Relaxed structures: Ta3MnIr4

In Ta3MnIr4, a fraction x of the Mn atoms was replaced by Fe. Every composition used one cell of 16 atoms with 2 of these sites, and the atoms and the lattice relaxed.

Ta6MnFeIr8 (Immm), spin-polarized, relaxed in PBEsol (VASP):
{"group": "Immm", "cell": {"a": 7.606, "b": 7.89, "c": 7.962}, "sites": [["Fe", "2b", 0, 0.5, 0.5], ["Ir", "8m", 0.2498, 0, 0.2499], ["Ir", "8n", 0.2379, 0.2502, 0], ["Mn", "2c", 0, 0, 0.5], ["Ta", "2a", 0, 0, 0], ["Ta", "2d", 0, 0.5, 0], ["Ta", "8l", 0, 0.2493, 0.2839]]}

Ta3FeIr4 (Cmmm), spin-polarized, relaxed in r2SCAN (VASP):
{"group": "Cmmm", "cell": {"a": 7.441, "b": 7.986, "c": 4.138}, "sites": [["Fe", "2b", 0, 0.5, 0], ["Ir", "4e", 0.25, 0.25, 0], ["Ir", "4h", 0.2218, 0, 0.5], ["Ta", "2a", 0, 0, 0], ["Ta", "4j", 0, 0.292, 0.5]]}

Ta3FeIr4 (Cmmm), spin-polarized, relaxed in PBEsol (VASP):
{"group": "Cmmm", "cell": {"a": 7.599, "b": 7.969, "c": 3.94}, "sites": [["Fe", "2b", 0, 0.5, 0], ["Ir", "4e", 0.25, 0.25, 0], ["Ir", "4h", 0.238, 0, 0.5], ["Ta", "2a", 0, 0, 0], ["Ta", "4j", 0, 0.2845, 0.5]]}
